Relaxed structures: Fm-3m BaF2(110) on F-43m YNiSb(110)

1 cell of BaF2(110) on 1 of YNiSb(110), with [1-10] along [1-10]; the film is strained by +2.5% and +2.5% in the plane and −2.2% along its normal. The learned potential PET-MAD placed the film on the substrate, for up to three pairs of terminations. DFT then relaxed up to 6 Å on each side of the interface, with the rest of the substrate held and the rest of the film rigid, and the same atoms of each slab alone.

The interface (9 Ba, 18 F, 10 Ni, 10 Sb and 10 Y atoms), relaxed in r2SCAN+rVV10:
57
Lattice="4.4633 0 0 0 6.312 0 0 0 53.76" pbc="T T F"
Sb 2.232 0.065 6.893
Y 2.229 3.201 6.954
Ni 4.46 1.512 7.145
Sb 4.461 3.168 9.18
Ni 2.231 4.711 9.196
Y 0.001 6.306 9.203
Sb 2.232 0 11.429
Ni 0 1.578 11.429
Y 2.232 3.156 11.429
Y 0 0 13.661
Sb 0 3.156 13.661
Ni 2.232 4.734 13.661
Sb 2.232 0 15.892
Ni 0 1.578 15.892
Y 2.232 3.156 15.892
Y 0 0 18.124
Sb 0 3.156 18.124
Ni 2.232 4.734 18.124
Sb 2.232 0 20.356
Ni 0 1.578 20.356
Y 2.232 3.156 20.356
Y 0 0.003 22.61
Sb 0.001 3.162 22.57
Ni 2.232 4.753 22.562
Ni 0.001 1.55 24.811
Y 2.233 3.18 24.778
Sb 2.233 0.064 24.875
Ni 2.233 4.726 26.84
Sb 0.002 3.252 26.992
Y 0.002 0.033 27.205
F 0.003 0.424 29.351
Ba 2.237 2.459 29.848
F 0.005 3.304 30.59
F 2.238 0.837 31.819
F 2.238 4.163 31.942
Ba 0.006 5.569 31.889
F 0.007 0.911 33.986
Ba 2.239 2.475 33.994
F 0.007 4.014 34.035
F 2.238 0.875 36.135
F 2.241 4.083 36.136
Ba 0.008 5.635 36.136
F 0.009 0.927 38.264
Ba 2.24 2.479 38.264
F 0.006 4.031 38.264
F 2.238 0.875 40.392
F 2.241 4.083 40.393
Ba 0.008 5.635 40.393
F 0.008 0.921 42.544
Ba 2.237 2.479 42.511
F 0.007 4.036 42.543
F 2.238 0.888 44.666
F 2.24 4.071 44.665
Ba 0.005 5.636 44.757
Ba 2.236 2.478 46.667
F 0.008 3.905 46.74
F 0.011 1.044 46.755

The strained slab of Fm-3m BaF2(110) alone (9 Ba and 18 F atoms), relaxed in r2SCAN+rVV10:
27
Lattice="4.4633 0 0 0 6.312 0 0 0 30.24" pbc="T T F"
F 0.017 1.051 6.627
Ba 2.242 2.494 6.725
F 0.016 3.892 6.664
Ba 0.013 5.652 8.627
F 2.247 0.901 8.722
F 2.248 4.095 8.722
F 0.016 0.939 10.842
F 0.016 4.051 10.846
Ba 2.248 2.497 10.877
F 2.247 0.893 12.994
F 2.25 4.1 12.994
Ba 0.017 5.653 12.994
F 0.018 0.944 15.123
Ba 2.249 2.497 15.123
F 0.015 4.049 15.122
F 2.247 0.893 17.251
F 2.25 4.1 17.252
Ba 0.017 5.653 17.251
F 0.018 0.938 19.402
Ba 2.247 2.497 19.369
F 0.016 4.054 19.402
F 2.247 0.906 21.525
F 2.25 4.089 21.523
Ba 0.015 5.654 21.615
Ba 2.246 2.496 23.525
F 0.02 1.061 23.613
F 0.018 3.923 23.598
